Relaxed structures from a DFT study of these cases:
- tricarbonyl(trimethylenemethane)ruthenium adsorbed on a full inhibitor layer of butylphosphonic acid (bound by BuPO3H2 + OH* → PC4H10O3* + H2O; 4.5 per nm²) on hydroxylated monoclinic ZrO2(-111), with 4.5 bridging OH per nm²
- the reaction [C4H11O3P]* + Ru(tmm)(CO)3 → [C4H11O3P]Ru(tmm)(CO)2* + CO (Ru(tmm)(CO)3 = tricarbonyl(trimethylenemethane)ruthenium) at a full inhibitor layer of butylphosphonic acid (bound by BuPO3H2 + OH* → PC4H10O3* + H2O; 4.5 per nm²) on hydroxylated monoclinic ZrO2(-111), with 4.5 bridging OH per nm²
- the reaction O-H* + Ru(tmm)(CO)3 → O-Ru(CO)3(tmm·H)* (Ru(tmm)(CO)3 = tricarbonyl(trimethylenemethane)ruthenium) at a full inhibitor layer of butylphosphonic acid (bound by BuPO3H2 + OH* → PC4H10O3* + H2O; 4.5 per nm²) on hydroxylated monoclinic ZrO2(-111), with 4.5 bridging OH per nm²
- the reaction Ru(tmm)(CO)3 → Ru(tmm)(CO)2* + CO (Ru(tmm)(CO)3 = tricarbonyl(trimethylenemethane)ruthenium) at a full inhibitor layer of butylphosphonic acid (bound by BuPO3H2 + OH* → PC4H10O3* + H2O; 4.5 per nm²) on hydroxylated monoclinic ZrO2(-111), with 4.5 bridging OH per nm²
- tricarbonyl(trimethylenemethane)ruthenium adsorbed on a full inhibitor layer of butylphosphonic acid (bound by BuPO3H2 + OH* → PC4H10O3* + H2O; 4.5 per nm²), less one molecule per cell, on hydroxylated monoclinic ZrO2(-111), with 4.5 bridging OH per nm²
- the reaction [C4H11O3P]* + Ru(tmm)(CO)3 → [C4H11O3P]Ru(tmm)(CO)2* + CO (Ru(tmm)(CO)3 = tricarbonyl(trimethylenemethane)ruthenium) at a full inhibitor layer of butylphosphonic acid (bound by BuPO3H2 + OH* → PC4H10O3* + H2O; 4.5 per nm²), less one molecule per cell, on hydroxylated monoclinic ZrO2(-111), with 4.5 bridging OH per nm²
- the reaction O-H* + Ru(tmm)(CO)3 → O-Ru(CO)3(tmm·H)* (Ru(tmm)(CO)3 = tricarbonyl(trimethylenemethane)ruthenium) at a full inhibitor layer of butylphosphonic acid (bound by BuPO3H2 + OH* → PC4H10O3* + H2O; 4.5 per nm²), less one molecule per cell, on hydroxylated monoclinic ZrO2(-111), with 4.5 bridging OH per nm²
- the reaction Ru(tmm)(CO)3 → Ru(tmm)(CO)2* + CO (Ru(tmm)(CO)3 = tricarbonyl(trimethylenemethane)ruthenium) at a full inhibitor layer of butylphosphonic acid (bound by BuPO3H2 + OH* → PC4H10O3* + H2O; 4.5 per nm²), less one molecule per cell, on hydroxylated monoclinic ZrO2(-111), with 4.5 bridging OH per nm²

They can include metastable forms and reference structures, such as a clean host or a free molecule. Learned potentials proposed many of the starting structures, and made any amorphous part.

A slab (C27H63O91P5RuZr36), relaxed in r2SCAN+rVV10 with the first 45 atoms held:
223
Lattice="11.9703 0 0 -4.9808 11.1149 0 0 0 32.5" pbc="T T F"
H 0.136 2.003 6.001
H 6.455 5.707 6.001
H 0.808 9.414 6
H 7.439 2.711 6.131
H 1.79 6.416 6.131
H -3.862 10.115 6.135
O -0.314 2.757 6.399
O 6.005 6.461 6.4
O 0.357 10.167 6.4
O 7.946 3.331 6.665
O 2.297 7.037 6.664
O -3.355 10.739 6.665
O 10.665 0.424 7.316
O 5.014 4.129 7.315
O -0.636 7.834 7.316
O 4.149 0.677 7.63
O 8.146 0.699 7.563
Zr 9.684 2.355 7.648
O -1.501 4.382 7.631
O 2.496 4.404 7.561
Zr 4.033 6.059 7.648
O -3.155 8.109 7.562
O 4.819 8.087 7.63
Zr -1.617 9.764 7.648
Zr 3.741 2.632 8.046
Zr -1.91 6.337 8.046
Zr 4.411 10.042 8.046
Zr 6.226 0.108 8.101
Zr 0.575 3.813 8.1
Zr 6.894 7.518 8.101
O 1.751 2.014 8.175
O 8.07 5.719 8.178
O 2.42 9.424 8.178
Zr 0.501 0.4 8.405
Zr 6.821 4.106 8.405
Zr 1.17 7.811 8.405
O 5.89 2.14 8.743
O 0.24 5.845 8.743
O 6.559 9.55 8.743
O -0.659 2.231 9.026
O 5.661 5.936 9.027
O 0.01 9.641 9.027
O 8.57 3.07 9.241
O 2.919 6.775 9.241
O -2.731 10.48 9.241
O 3.812 3.042 9.992
O -1.842 6.73 9.987
O 4.469 10.443 9.979
O 6.687 0.199 10.316
O 1.029 3.902 10.319
O 7.351 7.608 10.317
O 0.238 0.314 10.536
O 6.567 4.025 10.549
O 0.915 7.719 10.54
Zr 5.542 2.049 10.883
Zr -0.104 5.747 10.885
Zr 6.212 9.453 10.867
O 4.246 0.471 10.992
O -1.407 4.166 11.043
O 4.905 7.87 11.011
Zr -0.267 2.337 11.145
Zr 0.412 9.741 11.113
Zr 8.619 3.549 11.25
Zr 6.058 6.058 11.157
Zr -2.674 10.967 11.234
Zr 2.973 7.246 11.262
O 9.749 1.737 11.437
O 4.11 5.439 11.449
O -1.532 9.158 11.431
Zr 8.439 0.153 11.587
Zr 2.803 3.858 11.598
Zr -2.835 7.572 11.589
O 1.809 1.881 11.814
O 8.126 5.588 11.857
O 2.453 9.271 11.868
O 7.303 2.002 12.112
O 1.665 5.677 12.1
O -3.972 9.4 12.07
O 5.135 10.257 12.439
O 4.526 2.877 12.508
O -1.116 6.61 12.479
O 0.49 10.29 13.124
O -0.149 2.831 13.184
O 6.145 6.578 13.173
O 2.682 0.004 13.408
O 8.94 3.694 13.434
O 3.297 7.366 13.466
O 8.067 0.065 13.708
O 2.476 3.736 13.746
O -3.182 7.517 13.702
O 0.169 0.196 13.85
Zr 1.508 1.737 13.93
Zr 7.866 5.514 13.972
Zr 2.199 9.173 14.004
O 6.539 3.931 14.199
O 0.89 7.594 14.159
Zr 7.681 2.092 14.306
Zr 2.047 5.763 14.314
Zr -3.627 9.544 14.25
Zr 5.2 10.767 14.441
Zr 4.601 3.405 14.524
Zr -1.106 7.072 14.528
Zr -0.555 10.956 14.644
O 5.784 1.471 14.746
Zr -1.326 3.643 14.664
O 0.125 5.111 14.665
Zr 5.025 7.383 14.726
O 6.467 8.937 14.687
O 9.711 1.672 14.768
O 4.115 5.392 14.887
O -1.604 9.118 14.935
O -2.365 5.487 15.061
O 3.947 9.183 15.081
O 3.281 1.713 15.173
O 6.866 6.288 15.71
O 0.976 9.895 15.708
O 0.566 1.996 15.844
O -3.523 10.743 16.124
H 3.268 1.584 16.189
H 0.593 9.149 16.197
O 7.974 2.905 16.381
O 1.986 6.237 16.4
O 10.97 0.059 16.482
P 0.418 0.649 16.629
O -0.409 7.114 16.609
O 4.942 3.355 16.773
O -1.567 3.531 16.795
O 5.124 7.417 16.931
P 6.399 6.626 17.144
P 0.751 6.397 17.291
H 9.989 0.915 17.353
P 9.115 2.935 17.389
H -0.389 4.483 17.407
H 5.73 4.581 17.412
O 3.672 1.306 17.579
H 8.642 6.968 17.583
H 7.769 8.488 17.559
O 2.981 10.155 17.835
C 2.333 11.078 17.818
O 0.334 4.989 17.86
O 9.439 1.51 17.963
P 4.398 2.561 17.966
O 6.178 5.31 17.951
C 7.74 7.469 17.963
H 2.688 4.034 18.128
C 0.625 1.061 18.356
H 6.277 1.592 18.403
H 1.673 1.323 18.491
H 0.045 1.982 18.477
H 8.323 4.822 18.545
H 1.806 8.141 18.469
O -0.408 9.787 18.62
C 1.181 7.299 18.773
O 5.656 2.164 18.919
C 3.418 3.723 18.887
C 8.711 3.857 18.86
H 6.365 10.496 18.948
H 4.069 4.589 19.036
H 0.241 7.707 19.143
H 7.87 3.351 19.345
C 0.173 0.004 19.37
H -1.473 4.882 19.489
H 2.723 5.98 19.479
C 7.77 7.484 19.494
H -2.501 8.791 19.483
C 0.002 10.46 19.457
H -2.097 7.101 19.603
H -3.971 10.451 19.595
H -1.393 3.162 19.741
C 9.906 4.022 19.808
C 1.841 6.48 19.874
H 7.491 6.502 19.889
H 7.033 8.196 19.878
H 3.573 8.641 19.947
C -2.799 7.859 19.972
C 2.712 3.333 20.189
H 1.694 3.728 20.157
H 1.141 5.703 20.185
H 2.601 2.25 20.26
H 10.731 1.221 20.406
H 8.223 1.449 20.35
H 3.222 10.747 20.606
C 11.629 0.648 20.655
Ru 5.49 0.625 20.751
C 7.765 0.594 20.833
H 4.386 7.31 20.756
C 3.577 8.039 20.86
H 0.399 1.365 21.028
C 2.247 7.329 21.074
C 9.492 4.2 21.263
H 3.682 4.918 21.263
H 8.734 4.987 21.335
H 1.449 8.051 21.276
C 3.432 3.864 21.423
H 5.662 9.97 21.356
C 3.764 0.548 21.453
H 4.385 3.338 21.53
C -2.667 8.002 21.48
H 9.016 3.28 21.618
H 3.827 8.691 21.699
C 6.316 10.755 21.743
H 6.793 2.904 21.847
H -0.806 5.458 21.833
H -1.641 8.251 21.762
H -3.31 8.798 21.857
O 2.768 0.333 21.998
H 2.318 6.695 21.963
H -2.941 7.079 21.997
C 7.086 0.765 22.071
H -0.541 3.732 22.097
H 7.22 10.282 22.129
C -1.287 4.528 22.151
H 1.735 9.743 22.247
C 6.406 1.993 22.29
C 1.326 10.721 22.456
H 10.784 0.115 22.583
H 1.701 4.333 22.634
C 2.61 3.728 22.696
H 2.305 2.694 22.868
H 5.81 2.11 23.186
H -1.579 4.643 23.196
H 0.713 10.787 23.348
H 3.171 4.063 23.571

A slab (C26H63O90P5RuZr36), relaxed in r2SCAN+rVV10 with the first 45 atoms held:
221
Lattice="11.9703 0 0 -4.9808 11.1149 0 0 0 32.5" pbc="T T F"
H 0.136 2.003 6.001
H 6.455 5.707 6.001
H 0.808 9.414 6
H 7.439 2.711 6.131
H 1.79 6.416 6.131
H -3.862 10.115 6.135
O -0.314 2.757 6.399
O 6.005 6.461 6.4
O 0.357 10.167 6.4
O 7.946 3.331 6.665
O 2.297 7.037 6.664
O -3.355 10.739 6.665
O 10.665 0.424 7.316
O 5.014 4.129 7.315
O -0.636 7.834 7.316
O 4.149 0.677 7.63
O 8.146 0.699 7.563
Zr 9.684 2.355 7.648
O -1.501 4.382 7.631
O 2.496 4.404 7.561
Zr 4.033 6.059 7.648
O -3.155 8.109 7.562
O 4.819 8.087 7.63
Zr -1.617 9.764 7.648
Zr 3.741 2.632 8.046
Zr -1.91 6.337 8.046
Zr 4.411 10.042 8.046
Zr 6.226 0.108 8.101
Zr 0.575 3.813 8.1
Zr 6.894 7.518 8.101
O 1.751 2.014 8.175
O 8.07 5.719 8.178
O 2.42 9.424 8.178
Zr 0.501 0.4 8.405
Zr 6.821 4.106 8.405
Zr 1.17 7.811 8.405
O 5.89 2.14 8.743
O 0.24 5.845 8.743
O 6.559 9.55 8.743
O -0.659 2.231 9.026
O 5.661 5.936 9.027
O 0.01 9.641 9.027
O 8.57 3.07 9.241
O 2.919 6.775 9.241
O -2.731 10.48 9.241
O 3.81 3.042 9.99
O -1.842 6.729 9.987
O 4.47 10.442 9.978
O 6.686 0.199 10.314
O 1.027 3.903 10.32
O 7.352 7.607 10.317
O 0.238 0.314 10.537
O 6.568 4.026 10.549
O 0.914 7.719 10.54
Zr 5.542 2.049 10.88
Zr -0.106 5.748 10.887
Zr 6.212 9.452 10.868
O 4.247 0.471 10.994
O -1.407 4.166 11.045
O 4.905 7.871 11.008
Zr -0.268 2.337 11.147
Zr 0.412 9.741 11.114
Zr 6.058 6.058 11.156
Zr -2.674 10.966 11.235
Zr 8.619 3.546 11.252
Zr 2.972 7.247 11.263
O 9.748 1.736 11.435
O 4.109 5.441 11.447
O -1.532 9.157 11.429
Zr 8.438 0.151 11.586
Zr 2.801 3.861 11.597
Zr -2.833 7.571 11.592
O 1.807 1.882 11.815
O 8.13 5.585 11.857
O 2.451 9.272 11.865
O 7.302 2.002 12.111
O 1.663 5.68 12.102
O -3.97 9.399 12.071
O 5.133 10.255 12.439
O 4.525 2.885 12.5
O -1.113 6.612 12.484
O 0.484 10.281 13.128
O -0.158 2.825 13.187
O 6.148 6.579 13.169
O 2.684 0.003 13.409
O 8.941 3.686 13.441
O 3.296 7.369 13.464
O 8.064 0.063 13.701
O 2.474 3.737 13.743
O -3.176 7.515 13.707
O 0.167 0.194 13.847
Zr 1.504 1.734 13.928
Zr 7.872 5.511 13.969
Zr 2.203 9.175 14.008
O 6.543 3.932 14.203
O 0.892 7.594 14.179
Zr 7.672 2.086 14.31
Zr 2.044 5.765 14.318
Zr -3.623 9.546 14.251
Zr 5.198 10.764 14.443
Zr 4.597 3.409 14.513
Zr -1.103 7.068 14.539
O 5.765 1.487 14.728
Zr -1.326 3.631 14.68
O 0.121 5.104 14.665
Zr 5.03 7.38 14.725
O 6.473 8.936 14.684
Zr -0.551 10.95 14.652
O 9.694 1.667 14.779
O 4.112 5.401 14.881
O -1.598 9.118 14.946
O -2.367 5.476 15.072
O 3.955 9.179 15.085
O 3.275 1.715 15.173
O 6.86 6.282 15.696
O 1.038 9.952 15.692
O 0.547 2.008 15.837
O -3.513 10.767 16.114
H 3.259 1.591 16.182
H 0.719 9.277 16.307
O 7.896 2.833 16.442
O 1.971 6.209 16.411
O 10.977 0.047 16.474
P 0.414 0.658 16.623
O -0.43 7.081 16.622
O 4.907 3.399 16.751
O 10.348 3.46 16.806
O 5.155 7.43 16.941
P 6.43 6.638 17.137
P 0.734 6.373 17.299
H 9.934 0.829 17.355
P 9.074 2.848 17.414
H -0.414 4.463 17.415
H 5.739 4.619 17.419
H 8.684 6.954 17.473
H 7.831 8.487 17.498
O 3.695 1.32 17.595
P 4.389 2.598 17.947
O 0.314 4.959 17.862
C 7.811 7.468 17.903
O 9.359 1.404 17.955
O 6.216 5.325 17.955
H 2.621 3.993 18.149
C 0.621 1.061 18.349
H 6.448 2.063 18.272
O -0.07 9.848 18.33
H 1.653 1.382 18.478
H -0.015 1.94 18.496
H 1.862 8.072 18.471
H 8.384 4.77 18.57
C 1.184 7.271 18.781
O 5.705 2.279 18.863
C 3.39 3.726 18.885
C 8.722 3.787 18.895
H 6.441 10.438 18.927
H 4.009 4.62 19.005
H 0.267 7.74 19.137
C 0.314 10.51 19.189
H -2.282 8.719 19.287
C -4.731 11.066 19.339
H 7.866 3.339 19.407
H -1.949 7.011 19.406
C 7.936 7.481 19.428
H -1.392 4.712 19.48
H 2.637 5.87 19.503
H -3.862 10.418 19.493
H 10.544 2.997 19.783
C 9.934 3.903 19.83
H 7.653 6.509 19.844
C -2.589 7.806 19.809
C 1.787 6.424 19.892
H 7.251 8.216 19.858
H 3.483 8.639 19.962
C 2.75 3.313 20.213
H 1.041 5.691 20.205
H 8.428 1.53 20.312
H 2.619 2.232 20.259
H 1.741 3.73 20.251
H 10.841 1.103 20.491
H 3.445 10.822 20.45
Ru 5.698 0.629 20.557
H 4.356 7.258 20.611
C -0.22 0.524 20.674
C 7.962 0.646 20.722
C 3.557 7.974 20.826
H 0.531 1.222 21.058
C 2.247 7.243 21.09
C 3.95 0.469 21.186
C 9.555 4.152 21.285
H 3.759 4.865 21.295
H 8.841 4.981 21.343
C -2.354 7.959 21.303
H 5.783 9.823 21.317
H 4.519 3.292 21.424
C 3.549 3.796 21.417
H 1.453 7.947 21.361
H -1.299 8.152 21.516
O 2.945 0.205 21.692
H 9.04 3.272 21.681
H 3.87 8.571 21.685
H -2.922 8.798 21.707
C 6.477 10.569 21.713
H 6.893 2.877 21.822
H -0.684 5.354 21.801
C 7.237 0.735 21.943
H -2.647 7.061 21.851
H 2.372 6.58 21.952
H 1.934 9.705 22
H 7.389 10.053 22.015
H -0.476 3.622 22.083
C -1.192 4.447 22.141
C 6.515 1.933 22.198
C 1.492 10.659 22.239
H 6.024 10.999 22.609
C 2.827 3.565 22.736
H 1.879 4.109 22.76
H 2.603 2.507 22.885
H 5.886 1.988 23.079
H 0.842 10.667 23.108
H -1.457 4.586 23.191
H 3.426 3.904 23.583

A slab (C20H57O88P5Zr36), relaxed in r2SCAN+rVV10 with the first 45 atoms held:
206
Lattice="11.9703 0 0 -4.9808 11.1149 0 0 0 30" pbc="T T F"
H 0.136 2.003 6.001
H 6.455 5.707 6.001
H 0.808 9.414 6
H 7.439 2.711 6.131
H 1.79 6.416 6.131
H -3.862 10.115 6.135
O -0.314 2.757 6.399
O 6.005 6.461 6.4
O 0.357 10.167 6.4
O 7.946 3.331 6.665
O 2.297 7.037 6.664
O -3.355 10.739 6.665
O 10.665 0.424 7.316
O 5.014 4.129 7.315
O -0.636 7.834 7.316
O 4.149 0.677 7.63
O 8.146 0.699 7.563
Zr 9.684 2.355 7.648
O -1.501 4.382 7.631
O 2.496 4.404 7.561
Zr 4.033 6.059 7.648
O -3.155 8.109 7.562
O 4.819 8.087 7.63
Zr -1.617 9.764 7.648
Zr 3.741 2.632 8.046
Zr -1.91 6.337 8.046
Zr 4.411 10.042 8.046
Zr 6.226 0.108 8.101
Zr 0.575 3.813 8.1
Zr 6.894 7.518 8.101
O 1.751 2.014 8.175
O 8.07 5.719 8.178
O 2.42 9.424 8.178
Zr 0.501 0.4 8.405
Zr 6.821 4.106 8.405
Zr 1.17 7.811 8.405
O 5.89 2.14 8.743
O 0.24 5.845 8.743
O 6.559 9.55 8.743
O -0.659 2.231 9.026
O 5.661 5.936 9.027
O 0.01 9.641 9.027
O 8.57 3.07 9.241
O 2.919 6.775 9.241
O -2.731 10.48 9.241
O 3.815 3.04 9.988
O -1.845 6.728 9.987
O 4.468 10.436 9.979
O 6.686 0.2 10.321
O 1.026 3.906 10.314
O 7.351 7.602 10.318
O 0.235 0.308 10.537
O 6.57 4.027 10.549
O 0.913 7.725 10.541
Zr 5.542 2.049 10.879
Zr -0.105 5.752 10.883
Zr 6.215 9.449 10.865
O 4.248 0.469 11.002
O -1.411 4.168 11.029
O 4.908 7.869 11.018
Zr -0.275 2.338 11.132
Zr 0.407 9.748 11.142
Zr 6.059 6.057 11.162
Zr -2.669 10.956 11.234
Zr 8.622 3.552 11.251
Zr 2.969 7.254 11.263
O 9.745 1.734 11.433
O 4.11 5.446 11.446
O -1.535 9.149 11.426
Zr 8.438 0.146 11.582
Zr 2.802 3.872 11.583
Zr -2.835 7.561 11.593
O 1.808 1.881 11.789
O 8.127 5.581 11.871
O 2.444 9.274 11.874
O 7.304 2.004 12.116
O 1.664 5.69 12.087
O -3.971 9.388 12.07
O 5.13 10.247 12.437
O 4.536 2.896 12.494
O -1.115 6.608 12.483
O -0.169 2.836 13.162
O 6.151 6.563 13.188
O 0.463 10.267 13.174
O 8.95 3.685 13.447
O -2.293 11.105 13.405
O 3.299 7.365 13.471
O 8.07 0.06 13.698
O 2.464 3.753 13.703
O -3.177 7.507 13.71
O 0.159 0.188 13.822
Zr 1.488 1.729 13.871
Zr 7.874 5.506 13.993
Zr 2.184 9.174 14.018
O 0.892 7.58 14.163
Zr -3.614 9.54 14.237
Zr 7.691 2.076 14.282
O 6.56 3.924 14.251
Zr 2.047 5.755 14.306
Zr 5.201 10.755 14.434
Zr 4.596 3.412 14.502
Zr -1.104 7.064 14.536
O 5.786 1.473 14.734
Zr -1.308 3.626 14.69
O 0.12 5.103 14.664
Zr 5.028 7.386 14.727
O 6.475 8.935 14.694
Zr -0.565 10.961 14.746
O 9.712 1.657 14.78
O 4.124 5.382 14.887
O -1.61 9.107 14.957
O 3.233 1.766 15.088
O -2.356 5.47 15.081
O 3.955 9.183 15.085
O 1.025 9.887 15.726
O 0.514 2.046 15.774
O 6.891 6.275 15.763
H 3.22 1.564 16.058
O -3.476 10.827 16.057
H 0.653 9.159 16.246
O 1.967 6.167 16.391
O 11.026 0.048 16.487
O 7.984 2.785 16.463
P 0.445 0.7 16.573
O -0.387 7.153 16.615
O 4.798 3.189 16.738
O 10.387 3.502 16.844
O 5.057 7.341 16.914
O 4.074 0.767 17.161
P 6.292 6.497 17.167
H 10.035 0.808 17.337
H 6.939 1.966 17.33
P 0.771 6.441 17.3
H 5.462 4.445 17.355
P 9.161 2.823 17.462
H -0.399 4.579 17.517
P 4.834 1.967 17.691
O 5.978 5.147 17.878
H 7.696 8.26 17.855
O 9.487 1.387 17.972
O 6.315 1.581 18.011
O 0.278 5.11 17.998
H 8.434 6.678 18.077
C 7.51 7.249 18.233
H 1.862 8.3 18.233
C 0.773 1.166 18.267
H 1.837 1.41 18.308
H 0.22 2.098 18.422
H 7.847 4.315 18.741
C 1.354 7.431 18.667
C 8.717 3.697 18.971
H 3.177 2.957 19.069
H -0.518 8.416 19.073
H 6.412 10.835 19.137
C 4.187 2.576 19.25
H 9.551 4.374 19.189
H 2.127 6.848 19.179
C 0.411 0.145 19.341
H -3.855 10.43 19.316
H 4.802 3.455 19.479
C 0.245 7.856 19.625
C 7.117 7.256 19.715
H 7.692 2.045 19.912
H 6.368 8.034 19.889
H 6.64 6.305 19.97
H -0.251 6.963 20.021
H 3.511 0.782 20.24
C 8.428 2.805 20.182
C 4.205 1.609 20.428
H -2.894 6.721 20.41
H -3.204 8.44 20.441
H 1.211 9.618 20.387
H 5.198 1.157 20.528
H 9.336 2.264 20.464
C 8.307 7.467 20.643
C 0.403 0.799 20.718
H -0.328 1.615 20.707
C 0.762 8.701 20.783
H 1.375 1.266 20.903
H 7.008 4.145 21.074
H 1.566 8.159 21.294
H -1.13 9.624 21.303
C 7.917 3.608 21.37
H 2.879 2.852 21.574
H 8.652 4.376 21.637
C 3.831 2.328 21.721
H 6.112 10.443 21.665
C -0.338 9.04 21.778
C -4.902 10.943 21.842
H 4.575 3.108 21.916
H -4.136 10.169 21.921
C 7.915 7.36 22.111
H -0.794 8.129 22.176
H 6.887 1.961 22.329
H 7.546 6.358 22.34
H 7.12 8.064 22.36
C 7.625 2.728 22.578
H 0.042 9.621 22.62
H 0.018 0.335 22.807
H 2.97 0.629 22.758
H -3.21 7.565 22.77
C 3.728 1.399 22.921
H 8.528 2.215 22.916
H 4.677 0.892 23.107
H 7.235 3.307 23.417
H 3.459 1.946 23.827

A slab (C20H57O88P5Zr36), relaxed in r2SCAN+rVV10 with the first 45 atoms held:
206
Lattice="11.9703 0 0 -4.9808 11.1149 0 0 0 30" pbc="T T F"
H 0.136 2.003 6.001
H 6.455 5.707 6.001
H 0.808 9.414 6
H 7.439 2.711 6.131
H 1.79 6.416 6.131
H -3.862 10.115 6.135
O -0.314 2.757 6.399
O 6.005 6.461 6.4
O 0.357 10.167 6.4
O 7.946 3.331 6.665
O 2.297 7.037 6.664
O -3.355 10.739 6.665
O 10.665 0.424 7.316
O 5.014 4.129 7.315
O -0.636 7.834 7.316
O 4.149 0.677 7.63
O 8.146 0.699 7.563
Zr 9.684 2.355 7.648
O -1.501 4.382 7.631
O 2.496 4.404 7.561
Zr 4.033 6.059 7.648
O -3.155 8.109 7.562
O 4.819 8.087 7.63
Zr -1.617 9.764 7.648
Zr 3.741 2.632 8.046
Zr -1.91 6.337 8.046
Zr 4.411 10.042 8.046
Zr 6.226 0.108 8.101
Zr 0.575 3.813 8.1
Zr 6.894 7.518 8.101
O 1.751 2.014 8.175
O 8.07 5.719 8.178
O 2.42 9.424 8.178
Zr 0.501 0.4 8.405
Zr 6.821 4.106 8.405
Zr 1.17 7.811 8.405
O 5.89 2.14 8.743
O 0.24 5.845 8.743
O 6.559 9.55 8.743
O -0.659 2.231 9.026
O 5.661 5.936 9.027
O 0.01 9.641 9.027
O 8.57 3.07 9.241
O 2.919 6.775 9.241
O -2.731 10.48 9.241
O 3.812 3.037 9.988
O -1.844 6.729 9.988
O 4.471 10.437 9.977
O 6.682 0.197 10.321
O 1.027 3.904 10.314
O 7.353 7.606 10.317
O 0.235 0.307 10.537
O 6.568 4.029 10.547
O 0.912 7.723 10.542
Zr 5.54 2.048 10.876
Zr -0.104 5.754 10.884
Zr 6.218 9.448 10.865
O 4.248 0.467 11.011
O -1.407 4.169 11.029
O 4.907 7.868 11.013
Zr -0.276 2.337 11.133
Zr 8.623 3.558 11.242
Zr 6.058 6.057 11.161
Zr 0.407 9.747 11.151
Zr -2.669 10.954 11.24
Zr 2.97 7.249 11.261
O 9.746 1.736 11.43
O 4.11 5.441 11.446
O -1.537 9.151 11.427
Zr 8.44 0.146 11.577
Zr 2.799 3.867 11.584
Zr -2.834 7.565 11.594
O 1.801 1.876 11.797
O 8.129 5.59 11.861
O 2.451 9.269 11.865
O 7.309 2.007 12.093
O 1.663 5.684 12.092
O -3.971 9.392 12.078
O 5.135 10.248 12.434
O 4.519 2.885 12.49
O -1.111 6.611 12.488
O -0.176 2.824 13.175
O 6.155 6.581 13.18
O 0.462 10.239 13.185
O 8.956 3.699 13.424
O -2.293 11.112 13.433
O 3.302 7.352 13.47
O 8.067 0.056 13.687
O 2.465 3.743 13.709
O -3.17 7.509 13.713
O 0.159 0.184 13.847
Zr 1.475 1.728 13.883
Zr 7.879 5.508 13.981
Zr 2.19 9.166 14.006
O 6.53 3.944 14.143
Zr 7.681 2.096 14.247
O 0.9 7.568 14.183
Zr 2.048 5.743 14.31
Zr -3.615 9.536 14.256
Zr 5.19 10.753 14.429
Zr 4.606 3.405 14.491
Zr -1.097 7.063 14.543
O 5.782 1.479 14.672
Zr -1.329 3.629 14.688
O 0.12 5.089 14.666
Zr 5.031 7.379 14.724
O 6.47 8.934 14.7
O 9.695 1.657 14.759
Zr -0.556 10.959 14.781
O 4.128 5.367 14.892
O -1.601 9.104 14.978
O 3.222 1.765 15.122
O -2.352 5.471 15.087
O 3.956 9.175 15.086
O 6.908 6.298 15.73
O 1.081 9.89 15.725
O 0.559 1.995 15.83
H 3.112 1.65 16.076
O -3.537 10.746 16.117
O 7.96 3.066 16.257
H 0.719 9.182 16.277
O 1.971 6.126 16.402
O 10.955 0.065 16.496
P 0.4 0.651 16.613
O -0.385 7.114 16.637
O 4.922 3.097 16.774
O 10.411 3.402 16.837
O 5.055 7.28 16.92
O 4.33 0.612 17.032
P 6.333 6.497 17.145
H 9.82 0.838 17.228
P 9.041 2.892 17.314
P 0.772 6.389 17.308
H 5.657 4.393 17.362
H -0.394 4.517 17.507
O 9.117 1.371 17.731
P 4.895 1.856 17.689
H 6.981 1.155 17.77
H 7.539 8.392 17.818
O 6.132 5.131 17.86
O 0.281 5.048 17.991
H 8.505 6.931 17.953
C 7.517 7.355 18.173
C 0.723 1.018 18.343
O 6.311 1.566 18.337
H 1.844 8.241 18.269
H 1.78 0.787 18.497
H 0.598 2.098 18.473
H 8.705 4.811 18.602
H 2.943 2.586 18.717
C 1.366 7.351 18.693
C 8.698 3.745 18.845
C 3.911 2.281 19.127
H 10.788 0.522 19.221
H 7.69 3.497 19.18
H 2.167 6.774 19.167
H -0.53 8.252 19.174
H 6.927 10.299 19.186
C 11.839 0.263 19.359
H 4.719 4.261 19.423
H -1.217 3.547 19.505
H 3.743 1.362 19.698
C 7.208 7.274 19.67
C 0.278 7.727 19.695
C 9.745 3.435 19.919
H 6.232 7.734 19.869
C 4.435 3.398 20.027
H 7.116 6.223 19.961
H -0.16 6.812 20.111
H 9.647 2.391 20.231
H -2.712 7.544 20.253
H -3.658 9.011 20.31
H 1.206 9.528 20.403
H 5.341 3.065 20.544
H 2.478 4.134 20.499
C 8.275 7.939 20.531
C 0.281 0.589 20.79
H -2.3 5.392 20.79
C 0.804 8.601 20.826
H 0.313 1.678 20.914
H 1.303 0.233 20.969
C 3.385 3.84 21.042
C 9.613 4.351 21.128
H 4.134 5.86 21.276
H 1.645 8.095 21.314
H -1.11 9.449 21.391
H 8.618 4.227 21.571
H 10.296 0.407 21.7
H 3.101 2.994 21.678
H -0.286 4.257 21.75
H 6.231 10.019 21.667
C 6.317 11.098 21.809
C 3.867 5.002 21.9
C -0.271 8.923 21.854
C 8.032 7.717 22.018
C -1.281 4.095 22.173
H 8.109 6.656 22.268
H -0.667 8.007 22.301
H 7.033 8.047 22.309
H -1.322 3.064 22.534
H 4.756 4.726 22.474
H 3.101 5.326 22.607
H -3.216 8.26 22.63
H 0.114 9.548 22.661
H 11.628 0.161 22.834
H -1.39 4.756 23.034
